Relaxed structures: R-3c IrF3(10-14) on Fm-3m SrTe(100)

2 cells of IrF3(10-14) on 3 of SrTe(100), with [1-210] along [011]; the film is strained by −2.1% and −3.4% in the plane and +2.9% along its normal. The learned potential PET-MAD placed the film on the substrate, for up to three pairs of terminations. DFT then relaxed up to 6 Å on each side of the interface, with the rest of the substrate held and the rest of the film rigid, and the same atoms of each slab alone.

The interface (84 F, 28 Ir, 18 Sr and 18 Te atoms), relaxed in r2SCAN+rVV10:
148
Lattice="4.723 0 0 0 14.169 0 0 0 50.4" pbc="T T F"
Te 0.004 0.004 6.725
Te 0.004 4.727 6.725
Te 0.004 9.45 6.725
Sr 2.368 2.364 6.851
Sr 2.368 7.087 6.851
Sr 2.368 11.81 6.851
Sr 0.007 0.005 10.067
Te 2.365 2.365 10.11
Sr 0.007 4.728 10.067
Te 2.365 7.089 10.11
Sr 0.007 9.45 10.067
Te 2.365 11.812 10.11
Te 0 0 13.417
Sr 2.361 2.361 13.417
Te 0 4.723 13.417
Sr 2.361 7.085 13.417
Te 0 9.446 13.417
Sr 2.361 11.807 13.417
Sr 0 0 16.756
Te 2.361 2.361 16.756
Sr 0 4.723 16.756
Te 2.361 7.085 16.756
Sr 0 9.446 16.756
Te 2.361 11.807 16.756
Te 0.018 9.442 20.04
Sr 2.37 11.771 19.979
Sr 2.361 2.313 20.106
Te 4.71 4.676 20.092
Sr 2.369 7.127 20.05
Te 0.018 14.161 20.205
Te 2.718 11.646 23.122
Te 1.905 7.002 23.238
Sr 4.271 4.827 23.406
Sr 0.261 9.632 23.603
Te 2.161 2.335 23.773
Sr 0.176 13.843 23.822
F 4.067 8.175 25.052
F 0.628 11.798 25.059
F 4.209 1.277 25.384
F 0.61 4.656 25.353
F 3.208 5.69 25.734
Ir 2.384 7.513 25.792
F 1.562 9.394 25.809
Ir 2.399 11.228 25.766
F 3.32 13.047 25.781
Ir 2.426 0.672 25.969
Ir 2.273 3.912 26.013
F 1.429 2.254 26.566
F 4.022 10.428 26.745
F 0.735 6.826 26.778
F 0.837 13.893 26.84
F 3.909 3.179 26.943
F 3.125 7.922 27.712
F 1.729 11.404 27.73
F 3.056 0.653 27.911
F 1.658 4.523 27.872
F 3.854 5.446 28.593
Ir 0.035 7.218 28.628
F 0.964 8.977 28.636
Ir 0.063 10.744 28.622
F 3.879 12.503 28.584
Ir 0.058 0.095 28.688
Ir 0.029 3.674 28.696
F 0.903 1.888 28.889
F 3.147 2.889 29.577
F 1.656 6.481 29.574
F 3.168 10.015 29.569
F 1.678 13.508 29.589
F 4.037 0.526 30.479
F 0.794 4.064 30.48
F 4.037 7.61 30.479
F 0.794 11.149 30.48
F 1.513 1.557 31.384
Ir 2.418 3.327 31.393
F 3.323 5.096 31.397
Ir 2.417 6.868 31.39
F 1.513 8.641 31.384
Ir 2.418 10.411 31.393
F 3.323 12.181 31.397
Ir 2.417 13.953 31.39
F 4.04 2.589 32.303
F 0.795 6.126 32.304
F 4.04 9.674 32.303
F 0.795 13.211 32.304
F 3.155 0.209 33.208
F 1.676 3.755 33.208
F 3.155 7.293 33.208
F 1.676 10.839 33.208
F 0.962 1.241 34.126
Ir 0.055 3.013 34.118
F 3.874 4.786 34.113
Ir 0.056 6.556 34.121
F 0.962 8.325 34.126
Ir 0.055 10.097 34.118
F 3.874 11.87 34.113
Ir 0.056 13.64 34.121
F 3.156 2.271 35.033
F 1.678 5.819 35.032
F 3.156 9.356 35.033
F 1.678 12.903 35.032
F 0.794 3.438 35.937
F 4.037 6.984 35.937
F 0.794 10.523 35.937
F 4.037 14.069 35.937
F 1.513 0.93 36.842
Ir 2.417 6.242 36.847
F 1.513 8.015 36.842
Ir 2.417 13.326 36.847
Ir 2.418 2.701 36.85
F 3.323 4.47 36.855
Ir 2.418 9.785 36.85
F 3.323 11.555 36.855
F 4.04 1.963 37.761
F 0.795 5.5 37.762
F 4.04 9.048 37.761
F 0.795 12.585 37.762
F 1.665 3.097 38.668
F 3.173 6.64 38.664
F 1.665 10.182 38.668
F 3.173 13.725 38.664
F 0.964 0.585 39.608
Ir 0.054 2.356 39.601
F 3.873 4.126 39.616
Ir 0.06 5.899 39.601
F 0.964 7.669 39.608
Ir 0.054 9.44 39.601
F 3.873 11.211 39.616
Ir 0.06 12.984 39.601
F 3.137 1.63 40.528
F 1.703 5.18 40.529
F 3.137 8.714 40.528
F 1.703 12.265 40.529
F 0.863 2.741 41.385
F 3.982 6.286 41.39
F 0.863 9.826 41.385
F 3.982 13.371 41.39
Ir 2.438 1.876 42.383
Ir 2.402 5.417 42.382
Ir 2.438 8.96 42.383
Ir 2.402 12.502 42.382
F 1.479 0.123 42.473
F 3.36 3.666 42.472
F 1.479 7.208 42.473
F 3.36 10.75 42.472
F 1.202 4.662 43.644
F 1.202 11.746 43.644
F 3.617 1.128 43.666
F 3.617 8.212 43.666

The strained slab of R-3c IrF3(10-14) alone (84 F and 28 Ir atoms), relaxed in r2SCAN+rVV10:
112
Lattice="4.723 0 0 0 14.169 0 0 0 33.6" pbc="T T F"
F 3.642 1.204 7.255
F 1.185 4.751 7.266
F 3.642 8.288 7.255
F 1.186 11.835 7.266
F 1.488 2.281 8.522
F 3.348 5.824 8.524
F 1.488 9.366 8.522
F 3.349 12.908 8.525
Ir 2.462 0.534 8.566
Ir 2.376 4.076 8.566
Ir 2.462 7.619 8.566
Ir 2.376 11.16 8.566
F 3.956 3.201 9.56
F 0.882 6.745 9.561
F 3.957 10.286 9.56
F 0.882 13.829 9.561
F 3.091 0.732 10.433
F 1.745 4.275 10.432
F 3.09 7.817 10.433
F 1.745 11.36 10.432
Ir 0.049 0.058 11.32
F 0.963 1.828 11.319
Ir 0.064 3.6 11.32
F 3.874 5.37 11.324
Ir 0.049 7.143 11.32
F 0.962 8.912 11.319
Ir 0.064 10.685 11.32
F 3.873 12.454 11.324
F 3.178 2.866 12.254
F 1.658 6.407 12.252
F 3.178 9.951 12.254
F 1.658 13.492 12.252
F 4.038 0.47 13.155
F 0.795 4.009 13.156
F 4.038 7.555 13.155
F 0.795 11.093 13.156
F 1.514 1.501 14.061
Ir 2.419 3.271 14.069
F 3.325 5.041 14.074
Ir 2.418 6.813 14.066
F 1.514 8.586 14.061
Ir 2.419 10.356 14.069
F 3.325 12.125 14.074
Ir 2.418 13.897 14.066
F 4.041 2.534 14.98
F 0.796 6.071 14.981
F 4.041 9.619 14.98
F 0.796 13.155 14.981
F 3.157 0.154 15.885
F 1.677 3.699 15.884
F 3.157 7.238 15.885
F 1.677 10.784 15.884
F 0.963 1.185 16.802
Ir 0.057 2.957 16.795
F 3.876 4.73 16.79
Ir 0.058 6.5 16.798
F 0.963 8.27 16.802
Ir 0.057 10.042 16.795
F 3.876 11.815 16.79
Ir 0.058 13.585 16.798
F 3.158 2.216 17.709
F 1.68 5.763 17.708
F 3.158 9.3 17.709
F 1.68 12.848 17.708
F 0.795 3.383 18.614
F 4.038 6.929 18.613
F 0.795 10.467 18.614
F 4.038 14.013 18.613
F 1.514 0.875 19.518
Ir 2.419 2.645 19.526
F 3.325 4.415 19.531
Ir 2.418 6.187 19.524
F 1.514 7.96 19.518
Ir 2.419 9.73 19.526
F 3.325 11.499 19.531
Ir 2.418 13.271 19.524
F 4.041 1.908 20.437
F 0.796 5.445 20.438
F 4.041 8.992 20.437
F 0.796 12.529 20.438
F 1.666 3.042 21.345
F 3.175 6.585 21.341
F 1.666 10.127 21.345
F 3.175 13.669 21.341
F 0.966 0.529 22.284
Ir 0.055 2.3 22.277
F 3.875 4.071 22.293
Ir 0.062 5.844 22.278
F 0.966 7.614 22.284
Ir 0.055 9.385 22.277
F 3.875 11.156 22.293
Ir 0.062 12.928 22.278
F 3.138 1.574 23.205
F 1.705 5.125 23.205
F 3.138 8.659 23.205
F 1.705 12.209 23.205
F 0.864 2.686 24.061
F 3.984 6.231 24.066
F 0.864 9.771 24.061
F 3.984 13.315 24.066
F 1.481 0.068 25.149
Ir 2.439 1.82 25.059
F 3.361 3.61 25.148
Ir 2.404 5.362 25.058
F 1.481 7.152 25.149
Ir 2.439 8.905 25.059
F 3.361 10.695 25.148
Ir 2.404 12.447 25.058
F 3.618 1.073 26.342
F 1.204 4.606 26.32
F 3.618 8.157 26.342
F 1.204 11.691 26.32

The interface (84 F, 28 Ir, 18 Sr and 18 Te atoms), relaxed in r2SCAN+rVV10:
148
Lattice="4.723 0 0 0 14.169 0 0 0 51.2" pbc="T T F"
Te 0.004 0.004 6.711
Te 0.004 4.727 6.711
Te 0.004 9.45 6.711
Sr 2.368 2.364 6.837
Sr 2.368 7.087 6.837
Sr 2.368 11.81 6.837
Sr 0.007 0.005 10.053
Te 2.365 2.365 10.096
Sr 0.007 4.728 10.053
Te 2.365 7.089 10.096
Sr 0.007 9.45 10.053
Te 2.365 11.812 10.096
Te 0 0 13.403
Sr 2.361 2.361 13.403
Te 0 4.723 13.403
Sr 2.361 7.085 13.403
Te 0 9.446 13.403
Sr 2.361 11.807 13.403
Sr 0 0 16.743
Te 2.361 2.361 16.743
Sr 0 4.723 16.743
Te 2.361 7.085 16.743
Sr 0 9.446 16.743
Te 2.361 11.807 16.743
Sr 2.361 7.147 19.916
Te 0.017 9.491 19.93
Sr 2.375 11.687 20.002
Sr 2.372 2.399 20.215
Te 0.007 14.122 20.237
Te 0.006 4.743 20.278
Te 2.477 7.93 22.942
Sr 4.689 13.825 23.593
Te 2.319 2.308 23.704
Te 2.436 10.602 23.681
Sr 4.654 4.696 23.921
F 2.145 5.512 24.644
F 2.087 13.248 24.59
Sr 0.116 8.8 25.041
F 4.474 6.554 25.388
F 4.259 0.116 25.727
Ir 2.561 2.723 26.244
Ir 2.555 10.108 26.174
F 3.67 4.428 26.303
Ir 2.798 6.218 26.431
F 1.934 8.1 26.422
F 3.592 11.785 26.387
Ir 2.651 13.514 26.546
F 1.622 1.035 26.586
F 1.122 5.66 27.38
F 4.439 9.176 27.406
F 1.043 12.659 27.397
F 4.232 2.137 27.452
F 1.94 3.228 28.206
F 3.5 6.803 28.218
F 2.074 10.207 28.236
F 3.375 13.845 28.374
F 1.216 0.764 29.243
Ir 0.338 2.549 29.191
F 4.16 4.326 29.16
Ir 0.38 6.08 29.203
F 1.344 7.817 29.222
Ir 0.441 9.588 29.195
F 4.21 11.341 29.178
Ir 0.337 13.136 29.214
F 3.46 1.807 30.127
F 1.989 5.34 30.126
F 3.524 8.885 30.138
F 1.978 12.416 30.123
F 1.118 2.962 31.026
F 4.361 6.508 31.026
F 1.118 10.047 31.026
F 4.361 13.592 31.026
F 1.837 0.454 31.931
Ir 2.742 2.224 31.939
F 3.647 3.994 31.944
Ir 2.741 5.766 31.937
F 1.837 7.539 31.931
Ir 2.742 9.309 31.939
F 3.647 11.078 31.944
Ir 2.741 12.85 31.937
F 4.364 1.487 32.85
F 1.119 5.024 32.851
F 4.364 8.572 32.85
F 1.119 12.109 32.851
F 2 2.652 33.755
F 3.479 6.191 33.755
F 2 9.737 33.755
F 3.479 13.276 33.755
F 1.286 0.139 34.673
Ir 0.379 1.911 34.665
F 4.198 3.683 34.66
Ir 0.38 5.454 34.668
F 1.286 7.223 34.673
Ir 0.379 8.995 34.665
F 4.198 10.768 34.66
Ir 0.38 12.538 34.668
F 3.481 1.169 35.58
F 2.002 4.716 35.579
F 3.481 8.253 35.58
F 2.002 11.801 35.579
F 1.118 2.336 36.484
F 4.361 5.882 36.484
F 1.118 9.42 36.484
F 4.361 12.966 36.484
Ir 2.742 1.598 37.397
F 3.647 3.368 37.402
Ir 2.741 5.14 37.394
F 1.837 6.913 37.389
Ir 2.742 8.683 37.397
F 3.647 10.452 37.402
Ir 2.741 12.224 37.394
F 1.837 13.997 37.389
F 4.364 0.861 38.308
F 1.119 4.398 38.309
F 4.364 7.946 38.308
F 1.119 11.482 38.309
F 1.983 1.994 39.213
F 3.493 5.577 39.202
F 1.983 9.078 39.213
F 3.493 12.662 39.202
Ir 0.365 1.249 40.149
Ir 0.365 4.799 40.136
F 1.283 6.561 40.133
Ir 0.365 8.333 40.149
Ir 0.365 11.883 40.136
F 1.283 13.646 40.133
F 4.172 3.025 40.155
F 4.172 10.109 40.155
F 3.475 0.528 41.084
F 1.904 3.977 41.125
F 3.475 7.612 41.084
F 1.904 11.062 41.125
F 4.305 5.323 41.898
F 4.305 12.407 41.898
F 1.03 1.586 42.026
F 1.03 8.671 42.026
Ir 2.716 0.998 42.886
Ir 2.737 4.528 42.913
F 1.784 6.287 42.946
Ir 2.716 8.082 42.886
Ir 2.737 11.612 42.913
F 1.784 13.371 42.946
F 3.662 2.775 42.953
F 3.662 9.86 42.953
F 1.398 3.593 43.897
F 1.398 10.677 43.897
F 3.578 5.17 44.486
F 3.578 12.255 44.486

The strained slab of R-3c IrF3(10-14) alone (84 F and 28 Ir atoms), relaxed in r2SCAN+rVV10:
112
Lattice="4.723 0 0 0 14.169 0 0 0 33.6" pbc="T T F"
F 1.441 13.277 6.983
F 4.419 6.243 7.515
F 3.551 0.815 7.601
F 2.06 4.211 7.576
F 2.155 7.673 8.293
F 3.248 11.577 8.432
Ir 2.951 5.798 8.647
Ir 2.436 13.489 8.578
Ir 2.798 2.563 8.748
Ir 2.662 9.595 8.664
F 1.498 1.04 8.807
F 4.017 4.118 8.898
F 4.619 9.35 9.414
F 1.024 12.473 9.566
F 1.214 5.566 9.656
F 4.068 1.623 9.918
F 3.736 6.854 10.185
F 1.933 3.305 10.424
F 3.358 13.54 10.447
F 2.087 10.246 10.463
F 1.386 7.782 11.285
F 1.258 0.662 11.417
Ir 0.372 2.447 11.422
Ir 0.425 6.032 11.378
Ir 0.459 9.554 11.357
F 4.199 11.267 11.41
Ir 0.339 13.049 11.374
F 4.216 4.256 11.505
F 3.51 1.7 12.35
F 1.996 5.271 12.339
F 3.549 8.842 12.307
F 1.987 12.371 12.325
F 1.145 2.916 13.212
F 4.389 6.462 13.211
F 1.145 10.001 13.212
F 4.389 13.546 13.211
F 1.865 0.408 14.117
Ir 2.769 2.179 14.125
F 3.675 3.948 14.13
Ir 2.768 5.72 14.122
F 1.865 7.493 14.117
Ir 2.769 9.263 14.125
F 3.675 11.033 14.13
Ir 2.768 12.804 14.122
F 4.391 1.441 15.036
F 1.147 4.978 15.037
F 4.391 8.526 15.036
F 1.147 12.063 15.037
F 2.027 2.607 15.94
F 3.507 6.145 15.941
F 2.027 9.691 15.94
F 3.507 13.23 15.941
F 4.226 3.638 16.846
F 4.226 10.722 16.846
F 1.313 0.093 16.858
Ir 0.407 1.865 16.851
Ir 0.408 5.408 16.854
F 1.313 7.177 16.858
Ir 0.407 8.949 16.851
Ir 0.408 12.492 16.854
F 3.508 1.123 17.765
F 2.03 4.67 17.764
F 3.508 8.207 17.765
F 2.03 11.755 17.764
F 1.145 2.29 18.669
F 4.389 5.836 18.669
F 1.145 9.374 18.669
F 4.389 12.92 18.669
Ir 2.769 1.552 19.582
F 3.675 3.322 19.587
Ir 2.768 5.094 19.58
F 1.865 6.867 19.574
Ir 2.769 8.637 19.582
F 3.675 10.406 19.587
Ir 2.768 12.178 19.58
F 1.865 13.951 19.574
F 4.391 0.815 20.493
F 1.147 4.352 20.494
F 4.391 7.9 20.493
F 1.147 11.437 20.494
F 2.011 1.948 21.398
F 3.52 5.531 21.388
F 2.011 9.033 21.398
F 3.52 12.616 21.388
Ir 0.393 1.203 22.334
F 4.2 2.979 22.34
Ir 0.393 4.753 22.321
F 1.31 6.515 22.318
Ir 0.393 8.287 22.334
F 4.2 10.064 22.34
Ir 0.393 11.837 22.321
F 1.31 13.6 22.318
F 3.503 0.482 23.27
F 1.932 3.931 23.31
F 3.503 7.566 23.27
F 1.932 11.016 23.31
F 4.333 5.277 24.083
F 4.333 12.361 24.083
F 1.057 1.54 24.212
F 1.057 8.625 24.212
Ir 2.744 0.952 25.071
F 3.69 2.729 25.138
Ir 2.765 4.482 25.099
F 1.811 6.241 25.131
Ir 2.744 8.036 25.071
F 3.69 9.814 25.138
Ir 2.765 11.566 25.099
F 1.811 13.326 25.131
F 1.426 3.547 26.082
F 1.426 10.631 26.082
F 3.605 5.124 26.672
F 3.605 12.209 26.672

The interface (84 F, 28 Ir, 18 Sr and 18 Te atoms), relaxed in r2SCAN+rVV10:
148
Lattice="4.723 0 0 0 14.169 0 0 0 51.2" pbc="T T F"
Te 0.004 0.004 6.66
Te 0.004 4.727 6.66
Te 0.004 9.45 6.66
Sr 2.368 2.364 6.787
Sr 2.368 7.087 6.787
Sr 2.368 11.81 6.787
Sr 0.007 0.005 10.002
Te 2.365 2.365 10.045
Sr 0.007 4.728 10.002
Te 2.365 7.089 10.045
Sr 0.007 9.45 10.002
Te 2.365 11.812 10.045
Te 0 0 13.352
Sr 2.361 2.361 13.352
Te 0 4.723 13.352
Sr 2.361 7.085 13.352
Te 0 9.446 13.352
Sr 2.361 11.807 13.352
Sr 0 0 16.692
Te 2.361 2.361 16.692
Sr 0 4.723 16.692
Te 2.361 7.085 16.692
Sr 0 9.446 16.692
Te 2.361 11.807 16.692
Sr 2.343 2.351 19.882
Te 4.698 4.7 19.965
Sr 2.348 7.049 20.003
Sr 2.348 11.85 20.06
Te 4.697 14.167 20.066
Te 4.721 9.454 20.163
Te 2.102 2.285 23.031
Te 2.504 6.631 23.213
Sr 4.588 4.354 23.387
Te 2.289 12.217 23.46
Sr 0.216 8.923 23.616
Sr 4.609 0.215 23.868
F 2.736 9.294 24.462
F 4.254 2.354 24.915
F 0.233 6.017 24.929
F 0.539 10.37 25.389
F 1.55 0.644 25.693
Ir 2.42 2.494 25.686
F 3.047 4.409 25.706
Ir 1.972 6.161 25.82
Ir 2.386 12.971 25.867
F 1.067 7.918 26.114
Ir 2.115 9.633 26.32
F 3.18 11.273 26.405
F 0.583 12.595 27.104
F 1.043 2.836 27.227
F 3.779 8.907 27.16
F 3.447 1.739 27.316
F 0.88 5.272 27.32
F 3.221 6.51 27.474
F 2.944 13.505 27.843
F 1.455 10.123 28.13
F 0.727 0.544 28.81
Ir 4.529 2.309 28.825
F 3.593 4.073 28.792
Ir 4.554 5.833 28.86
F 0.762 7.591 28.882
Ir 4.542 9.362 28.949
Ir 4.548 12.94 28.875
F 3.664 11.152 29.001
F 2.91 8.616 29.828
F 1.444 12.244 29.822
F 2.986 1.598 29.867
F 1.39 5.102 29.87
F 0.564 2.748 30.722
F 3.807 6.293 30.722
F 0.564 9.832 30.722
F 3.807 13.378 30.722
F 1.283 0.24 31.627
Ir 2.188 2.01 31.635
F 3.093 3.78 31.64
Ir 2.187 5.551 31.632
F 1.283 7.324 31.627
Ir 2.188 9.095 31.635
F 3.093 10.864 31.64
Ir 2.187 12.636 31.632
F 3.81 1.273 32.546
F 0.565 4.81 32.547
F 3.81 8.357 32.546
F 0.565 11.894 32.547
F 1.445 2.438 33.45
F 2.925 5.977 33.451
F 1.445 9.523 33.45
F 2.925 13.061 33.451
Ir 4.548 1.696 34.361
F 3.644 3.469 34.356
Ir 4.549 5.239 34.364
F 0.731 7.009 34.369
Ir 4.548 8.781 34.361
F 3.644 10.554 34.356
Ir 4.549 12.324 34.364
F 0.731 14.093 34.369
F 2.926 0.954 35.276
F 1.448 4.502 35.275
F 2.926 8.039 35.276
F 1.448 11.586 35.275
F 0.564 2.122 36.18
F 3.807 5.667 36.179
F 0.564 9.206 36.18
F 3.807 12.752 36.179
Ir 2.188 1.384 37.093
F 3.093 3.153 37.097
Ir 2.187 4.925 37.09
F 1.283 6.698 37.084
Ir 2.188 8.468 37.093
F 3.093 10.238 37.097
Ir 2.187 12.01 37.09
F 1.283 13.783 37.084
F 3.81 0.647 38.003
F 0.565 4.184 38.004
F 3.81 7.731 38.003
F 0.565 11.268 38.004
F 1.427 1.788 38.903
F 2.948 5.324 38.909
F 1.427 8.872 38.903
F 2.948 12.408 38.909
Ir 4.546 1.031 39.836
Ir 4.552 4.575 39.837
Ir 4.546 8.116 39.836
Ir 4.552 11.66 39.837
F 3.645 2.796 39.882
F 0.726 6.344 39.852
F 3.645 9.881 39.882
F 0.726 13.429 39.852
F 2.903 0.363 40.779
F 1.478 3.905 40.79
F 2.903 7.447 40.779
F 1.478 10.989 40.79
F 0.684 1.442 41.591
F 3.676 4.952 41.583
F 0.684 8.527 41.591
F 3.676 12.037 41.583
Ir 2.197 0.67 42.705
Ir 2.111 4.224 42.701
F 1.185 6.007 42.734
Ir 2.197 7.755 42.705
Ir 2.111 11.308 42.701
F 1.185 13.092 42.734
F 3.092 2.465 42.784
F 3.092 9.55 42.784
F 1.472 3.905 44.423
F 1.472 10.989 44.423
F 2.432 0.461 44.529
F 2.432 7.545 44.529

The strained slab of R-3c IrF3(10-14) alone (84 F and 28 Ir atoms), relaxed in r2SCAN+rVV10:
112
Lattice="4.723 0 0 0 14.169 0 0 0 33.6" pbc="T T F"
F 3.382 2.294 6.992
F 3.08 13.594 6.985
F 0.793 9.751 7.292
F 1.407 4.08 7.412
F 3.749 4.353 8.223
F 1.854 7.451 8.18
Ir 2.498 2.817 8.548
F 2.804 11.348 8.522
F 1.504 1.075 8.572
Ir 2.14 9.397 8.568
Ir 2.203 13.273 8.576
Ir 2.132 5.377 8.798
F 0.368 5.912 9.481
F 3.796 1.748 9.6
F 3.869 8.901 9.566
F 0.582 12.532 9.595
F 1.459 2.998 10.395
F 2.844 6.442 10.374
F 1.536 9.937 10.384
F 2.79 13.512 10.472
F 3.634 4.069 11.33
F 3.631 11.133 11.328
F 0.714 0.512 11.397
Ir 4.561 2.291 11.371
Ir 4.486 5.88 11.367
F 0.73 7.609 11.415
Ir 4.576 9.371 11.354
Ir 4.503 12.915 11.371
F 2.938 1.57 12.305
F 1.407 5.15 12.289
F 2.948 8.683 12.302
F 1.403 12.194 12.299
F 0.542 2.719 13.203
F 3.786 6.264 13.203
F 0.542 9.803 13.203
F 3.786 13.349 13.203
F 1.262 0.211 14.108
Ir 2.167 1.981 14.116
F 3.072 3.751 14.121
Ir 2.166 5.522 14.114
F 1.262 7.295 14.108
Ir 2.167 9.066 14.116
F 3.072 10.835 14.121
Ir 2.166 12.607 14.114
F 3.788 1.244 15.027
F 0.544 4.781 15.028
F 3.788 8.328 15.027
F 0.544 11.865 15.028
F 1.424 2.409 15.932
F 2.904 5.948 15.932
F 1.424 9.494 15.932
F 2.904 13.032 15.932
Ir 4.527 1.667 16.842
F 3.623 3.44 16.837
Ir 4.528 5.21 16.845
F 0.71 6.98 16.85
Ir 4.527 8.752 16.842
F 3.623 10.525 16.837
Ir 4.528 12.295 16.845
F 0.71 14.064 16.85
F 2.905 0.925 17.757
F 1.427 4.473 17.756
F 2.905 8.01 17.757
F 1.427 11.557 17.756
F 0.542 2.092 18.661
F 3.786 5.638 18.66
F 0.542 9.177 18.661
F 3.786 12.723 18.66
Ir 2.167 1.355 19.574
F 3.072 3.124 19.579
Ir 2.166 4.896 19.571
F 1.262 6.669 19.566
Ir 2.167 8.439 19.574
F 3.072 10.209 19.579
Ir 2.166 11.981 19.571
F 1.262 13.754 19.566
F 3.788 0.618 20.485
F 0.544 4.155 20.486
F 3.788 7.702 20.485
F 0.544 11.239 20.486
F 1.406 1.759 21.384
F 2.927 5.295 21.39
F 1.406 8.843 21.384
F 2.927 12.379 21.39
Ir 4.525 1.002 22.317
Ir 4.531 4.546 22.319
F 0.705 6.315 22.334
Ir 4.525 8.087 22.317
Ir 4.531 11.631 22.319
F 0.705 13.4 22.334
F 3.624 2.767 22.363
F 3.624 9.852 22.363
F 2.882 0.334 23.261
F 1.457 3.876 23.271
F 2.882 7.418 23.261
F 1.457 10.96 23.271
F 0.662 1.413 24.072
F 3.655 4.923 24.064
F 0.662 8.498 24.072
F 3.655 12.008 24.064
Ir 2.176 0.641 25.186
Ir 2.09 4.195 25.182
F 1.164 5.978 25.215
Ir 2.176 7.726 25.186
Ir 2.09 11.279 25.182
F 1.164 13.063 25.215
F 3.071 2.436 25.266
F 3.071 9.521 25.266
F 1.451 3.876 26.904
F 1.451 10.96 26.904
F 2.411 0.432 27.01
F 2.411 7.516 27.01
